Relaxed structures from a DFT study of the aqueous cleavage of the Si-Si bond of Si(SiH3)2(OH)-SiH3 (a cluster model of silicon) by water; 3 further explicit waters

They can include metastable forms and fragments. Learned potentials proposed many of the starting structures.

The reactants' complex (18 H, 5 O and 4 Si atoms, singlet), relaxed in B3LYP-D4 in a continuum of water:
27
pbc="F F F"
O -0.024 1.056 -0.951
Si -0.114 -0.592 -1.238
Si 1.681 -1.302 -2.585
Si -2.162 -0.964 -2.325
Si -0.083 -1.83 0.767
O -1.001 1.303 3.081
O 2.188 1.883 0.236
O 1.713 1.128 2.798
O -1.987 2.105 0.657
H 0.824 1.39 -0.527
H 1.671 -0.613 -3.904
H 1.586 -2.768 -2.816
H 2.98 -1.013 -1.919
H -2.334 -2.421 -2.568
H -3.292 -0.485 -1.484
H -2.215 -0.254 -3.631
H -0.203 -3.278 0.444
H 1.185 -1.624 1.518
H -1.216 -1.453 1.655
H -1.398 1.569 2.212
H -1.353 0.416 3.251
H 2.066 1.597 1.181
H 2.956 1.386 -0.084
H 1.931 0.187 2.881
H 0.727 1.169 2.908
H -1.313 1.753 0.026
H -2.812 1.656 0.416

The products' complex (18 H, 5 O and 4 Si atoms, singlet), relaxed in B3LYP-D4 in a continuum of water:
27
pbc="F F F"
O 0.918 -1.999 -1.298
Si -0.248 -1.392 -0.292
Si -1.262 0.475 -1.334
Si -1.75 -3.16 0.082
Si -2.04 0.891 2.804
O 2.429 2.086 -1.138
O 0.352 -0.978 1.191
O 1.779 1.282 1.436
O 2.41 -0.231 -2.664
H 1.494 -1.36 -1.8
H -0.44 1.709 -1.201
H -2.599 0.756 -0.744
H -1.457 0.21 -2.786
H -2.358 -3.602 -1.202
H -1.053 -4.328 0.69
H -2.85 -2.75 0.995
H -1.105 0.363 3.826
H -3.069 1.728 3.474
H -2.708 -0.228 2.101
H 1.72 2.659 -1.473
H 3.236 2.622 -1.202
H 0.875 -0.134 1.28
H -1.299 1.729 1.831
H 1.206 1.973 1.804
H 2.019 1.607 0.536
H 2.475 0.602 -2.14
H 3.325 -0.529 -2.779

An intermediate (18 H, 5 O and 4 Si atoms, singlet), relaxed in B3LYP-D4 in a continuum of water:
27
pbc="F F F"
O -0.802 1.144 -0.735
Si 0.782 0.527 -0.408
Si 2.761 1.47 -1.278
Si 0.797 2.214 1.432
Si 1.179 -1.197 1.155
O -2.716 0.451 1.001
O -1.501 -2.25 -1.683
O -2.681 -2.009 0.471
O 0.505 -0.595 -1.832
H -1.185 0.791 -1.555
H 3.504 0.646 -2.281
H 2.457 2.765 -1.958
H 3.726 1.789 -0.185
H 0.7 3.641 0.968
H -0.349 2.09 2.4
H 2.008 2.212 2.318
H 1.543 -2.534 0.591
H 2.274 -0.816 2.095
H -0.03 -1.432 2.002
H -1.998 0.799 0.402
H -2.42 0.65 1.903
H -2.102 -2.051 -2.418
H -0.722 -1.602 -1.767
H -2.697 -0.996 0.742
H -2.156 -2.105 -0.473
H 1.291 -1.114 -2.056
H -2.167 -2.484 1.149

An intermediate (18 H, 5 O and 4 Si atoms, singlet), relaxed in B3LYP-D4 in a continuum of water:
27
pbc="F F F"
O -0.15 0.213 -1.703
Si 1.112 0.746 -0.712
Si 3.126 0.678 -1.923
Si 0.563 2.887 0.119
Si -0.859 0.42 2.791
O 0.513 -2.972 0.106
O -1.452 -1.983 -1.172
O -3.247 -1.423 0.567
O 1.213 -0.37 0.498
H -0.386 0.718 -2.498
H 3.444 -0.718 -2.329
H 4.243 1.2 -1.091
H 3.024 1.515 -3.15
H 1.418 3.237 1.284
H -0.866 2.983 0.512
H 0.811 3.895 -0.95
H -1.094 -0.397 4.054
H -0.897 1.805 3.416
H -2.307 0.411 2.291
H 1.142 -3.462 -0.446
H -0.701 -2.491 -0.674
H -1.02 -1.111 -1.445
H -2.184 -1.753 -0.485
H -2.911 -0.738 1.183
H -4.051 -1.043 0.176
H 0.585 -0.161 1.309
H 0.929 -2.087 0.27
